Relaxed surfaces of Tl2HfO3 (F-43m)

Miller indices refer to the conventional cell with roughly a = 14.7 Å. A slab's termination, or an adsorbate's site, needn't be the most stable one. Unless it was free, the lattice is the bulk crystal's, which may come from another functional.

A (110) slab (12 Hf, 36 O and 24 Tl atoms), relaxed in r2SCAN:
72
Lattice="10.4847 0 0 0 14.8276 0 0 0 27.152" pbc="T T F"
Tl 5.242 0.084 6.684
Tl 0 12.44 7.55
Tl 0 2.519 7.611
O 3.308 0.12 8.073
O 7.177 0.12 8.073
O 0 0.074 8.202
Hf 1.841 0.055 9.215
Hf 8.644 0.055 9.215
O 1.388 12.89 9.637
O 9.097 12.89 9.637
O 1.359 2.037 9.715
O 9.126 2.037 9.715
Tl 3.485 2.43 10.894
Tl 6.999 2.43 10.894
Tl 1.965 6.03 10.932
Tl 8.519 6.03 10.932
Tl 3.436 12.42 10.935
Tl 7.049 12.42 10.935
O 2.765 0.042 11.089
O 7.72 0.042 11.089
Hf 0 12.228 11.062
Hf 0 2.671 11.156
O 0 4.592 11.245
O 0 10.363 11.207
O 1.407 1.999 12.51
O 9.078 1.999 12.51
Tl 5.242 9.788 12.535
O 1.399 12.891 12.461
O 9.085 12.891 12.461
Tl 5.242 4.996 12.667
Hf 1.874 0.021 12.933
Hf 8.611 0.021 12.933
O 2.01 7.372 12.871
O 8.474 7.372 12.871
Tl 0 9.013 13.151
O 5.242 7.415 13.289
O 0 0.002 13.863
Tl 5.242 1.6 14.001
Hf 3.369 7.435 14.219
Hf 7.116 7.435 14.219
O 3.232 14.786 14.281
O 7.253 14.786 14.281
Tl 0 12.41 14.485
Tl 0 2.374 14.617
O 3.836 9.413 14.642
O 6.649 9.413 14.642
O 3.843 5.477 14.691
O 6.642 5.477 14.691
O 5.242 2.949 15.945
O 5.242 12.006 15.907
Hf 5.242 10.085 15.996
Hf 5.242 4.814 16.09
O 2.478 7.455 16.063
O 8.007 7.455 16.063
Tl 1.807 5.007 16.217
Tl 8.678 5.007 16.217
Tl 3.277 13.444 16.22
Tl 7.208 13.444 16.22
Tl 1.757 9.844 16.258
Tl 8.728 9.844 16.258
O 3.884 9.451 17.437
O 6.601 9.451 17.437
O 3.855 5.476 17.515
O 6.63 5.476 17.515
Hf 3.402 7.469 17.937
Hf 7.083 7.469 17.937
O 5.242 7.487 18.95
O 1.935 7.534 19.079
O 8.55 7.534 19.079
Tl 5.242 9.933 19.541
Tl 5.242 5.026 19.602
Tl 0 7.498 20.468

A (210) slab (24 Hf, 72 O and 48 Tl atoms), relaxed in r2SCAN with the first 98 atoms held:
144
Lattice="14.8276 0 0 -7.4138 16.5778 0 0 0 33.0577" pbc="T T F"
O 7.412 5.748 12.222
Tl 1.514 14.546 12.233
O 1.974 1.767 12.437
O 12.853 1.765 12.44
O 7.415 13.929 12.438
Hf 7.414 7.81 12.513
Tl -4.974 13.305 12.647
Tl 4.971 13.3 12.648
Hf 0 2.358 12.735
O 7.414 2.576 12.843
Tl -1.514 5.954 12.84
O 5.439 7.513 13.105
O 9.388 7.515 13.106
O -5.439 15.694 13.321
O 5.439 15.696 13.322
Tl 5.9 0.677 13.587
O 0 4.056 13.583
Hf 7.414 4.273 13.692
Tl 4.971 9.909 13.779
Tl 9.853 9.904 13.78
Hf 7.414 15.399 13.914
O 5.439 4.866 13.987
O 9.388 4.865 13.989
O 7.415 9.28 13.988
O 0 15.29 14.131
O -0.001 0.883 14.204
Tl 1.514 8.662 14.194
Tl 2.443 1.093 14.833
Tl 12.388 1.091 14.829
O -2.88 6.631 14.871
O 2.88 6.631 14.871
Hf 4.777 6.631 14.871
Hf 10.051 6.631 14.871
Tl -2.44 12.171 14.914
Tl 2.443 12.17 14.909
Tl 1.514 4.6 15.548
O -0.001 12.379 15.538
O 7.414 14.55 15.611
O 7.415 3.982 15.754
O 5.439 8.396 15.755
O 9.388 8.398 15.753
Hf 0 14.441 15.828
Tl 4.971 3.354 15.964
Tl 9.853 3.358 15.962
Hf 7.414 8.989 16.05
O 0 9.207 16.159
Tl 5.9 12.585 16.155
O -1.974 14.144 16.42
O 1.974 14.146 16.421
O 5.439 5.749 16.638
O 9.388 5.747 16.636
Tl -1.514 7.308 16.902
O 7.414 10.687 16.899
Hf 0 10.904 17.007
Tl -2.443 16.54 17.094
Tl 2.44 16.535 17.096
Hf 7.414 5.452 17.229
O -1.974 11.497 17.302
O 1.974 11.496 17.305
O 0.001 15.911 17.304
O 0 5.343 17.447
O 7.412 7.514 17.52
Tl -5.9 15.294 17.51
Tl 4.974 7.722 18.144
Tl 9.857 7.724 18.149
Tl 2.443 2.223 18.225
Tl 12.388 2.225 18.229
O -4.534 13.262 18.187
Hf -2.637 13.262 18.187
Hf 2.637 13.262 18.187
O 4.534 13.262 18.187
O -0.001 2.433 18.853
O 7.414 4.603 18.927
Tl 8.928 11.231 18.864
Hf 0 4.495 19.144
O 0.001 10.613 19.07
O -1.974 15.028 19.071
O 1.974 15.029 19.068
Tl -2.443 9.985 19.279
Tl 2.44 9.989 19.278
Hf 0 15.621 19.366
Tl 5.9 2.638 19.471
O 7.414 15.838 19.474
O 1.974 4.2 19.737
O 12.853 4.197 19.736
O -1.974 12.381 19.953
O 1.974 12.378 19.952
O 7.414 0.74 20.214
Tl 5.9 13.939 20.218
Hf 0 0.957 20.323
Tl -2.443 6.593 20.41
Tl 2.44 6.589 20.411
Hf 0 12.083 20.545
O 1.974 1.549 20.62
O 12.853 1.55 20.618
O 0.001 5.964 20.619
Tl 8.928 5.347 20.825
O -0.001 14.145 20.835
O -0.316 2.161 7.812
Tl -4.939 15.379 8.277
Tl 4.961 15.416 8.263
O 7.395 15.58 8.843
Tl 12.902 3.424 8.993
Tl 7.507 10.203 8.996
Hf -0.02 1.052 9.28
O 2.018 0.826 9.747
O 12.805 0.808 9.801
O 7.367 12.419 9.762
Tl 2.381 3.21 10.284
Hf 7.401 14.175 10.391
O 0.006 2.576 10.696
O -5.438 14.777 10.686
O 5.415 14.812 10.731
O 7.426 8.737 10.907
Tl 9.009 1.968 11.098
Tl 4.982 5.575 11.526
Tl 9.805 5.605 11.517
Hf 2.656 0 11.563
Hf 12.176 0.05 11.582
O 4.519 0.031 11.733
O 2.817 16.545 11.751
O 4.519 3.284 21.325
O 10.231 3.348 21.306
Hf 2.656 3.316 21.495
Hf 12.176 3.266 21.475
Tl -2.432 14.318 21.532
Tl 2.391 14.289 21.541
Tl 9.009 1.348 21.96
O 0.012 11.156 22.151
O -1.999 5.081 22.326
O 0.006 0.74 22.362
O 1.976 5.117 22.372
Hf -0.013 5.718 22.667
Tl 2.381 0.106 22.773
O 2.018 2.49 23.311
O 12.805 2.507 23.257
O -0.047 7.474 23.296
Hf -0.02 2.263 23.778
Tl 0.093 9.691 24.061
Tl 5.488 16.469 24.065
O -0.018 4.314 24.214
Tl 2.474 4.514 24.781
Tl 12.375 4.477 24.795
O -0.316 1.155 25.245

A (100) slab (12 Hf, 36 O and 24 Tl atoms), relaxed in r2SCAN:
72
Lattice="10.4847 0 0 0 10.4847 0 0 0 31.4822" pbc="T T F"
O 0 0 7.704
Tl 3.312 0 9.317
Tl 7.172 0 9.317
Tl 0 3.355 9.377
Tl 0 7.129 9.377
Hf 0 0 9.501
O 1.446 1.439 10.069
O 9.039 1.439 10.069
O 1.446 9.046 10.069
O 9.039 9.046 10.069
Tl 5.242 3.23 10.695
Tl 5.242 7.254 10.695
O 2.77 0 12.025
O 7.715 0 12.025
Hf 1.879 1.864 12.035
Hf 8.605 1.864 12.035
O 0 2.777 12.026
O 0 7.708 12.026
Hf 1.879 8.62 12.035
Hf 8.605 8.62 12.035
O 3.299 3.154 12.106
O 7.185 3.154 12.106
O 3.299 7.331 12.106
O 7.185 7.331 12.106
Tl 3.112 5.242 13.62
Tl 7.373 5.242 13.62
O 1.394 1.392 14.012
O 9.091 1.392 14.012
O 1.394 9.093 14.012
O 9.091 9.093 14.012
Tl 0 3.457 14.442
Tl 0 7.028 14.442
Tl 3.455 0 14.458
Tl 7.03 0 14.458
Hf 0 0 14.667
O 5.242 5.242 14.905
O 0 0 16.577
Hf 5.242 5.242 16.816
Tl 5.242 1.788 17.025
Tl 1.786 5.242 17.04
Tl 8.699 5.242 17.04
Tl 5.242 8.697 17.025
O 3.851 3.848 17.471
O 6.634 3.848 17.471
O 3.851 6.636 17.471
O 6.634 6.636 17.471
Tl 0 2.13 17.863
Tl 0 8.354 17.863
O 2.089 1.943 19.376
O 8.396 1.943 19.376
Hf 3.378 3.363 19.448
Hf 7.107 3.363 19.448
Hf 3.378 7.122 19.448
Hf 7.107 7.122 19.448
O 2.089 8.542 19.376
O 8.396 8.542 19.376
O 5.242 2.472 19.457
O 2.465 5.242 19.456
O 8.019 5.242 19.456
O 5.242 8.012 19.457
Tl 2.012 0 20.787
Tl 8.473 0 20.787
O 3.803 3.797 21.413
O 6.681 3.797 21.413
O 3.803 6.688 21.413
O 6.681 6.688 21.413
Hf 5.242 5.242 21.981
Tl 1.887 5.242 22.105
Tl 8.598 5.242 22.105
Tl 5.242 1.93 22.165
Tl 5.242 8.555 22.165
O 5.242 5.242 23.778
